Relaxed crystal structures

Hg4ZnSe5 (R3m), relaxed in r2SCANh:
{"group": "R3m", "cell": {"a": 4.279, "c": 52.778}, "sites": [["Hg", "3a", 0, 0, 0], ["Hg", "3a", 0, 0, 0.1963], ["Hg", "3a", 0, 0, 0.4021], ["Hg", "3a", 0, 0, 0.5981], ["Zn", "3a", 0, 0, 0.7984], ["Se", "3a", 0, 0, 0.0501], ["Se", "3a", 0, 0, 0.2464], ["Se", "3a", 0, 0, 0.4524], ["Se", "3a", 0, 0, 0.6483], ["Se", "3a", 0, 0, 0.8448]]}
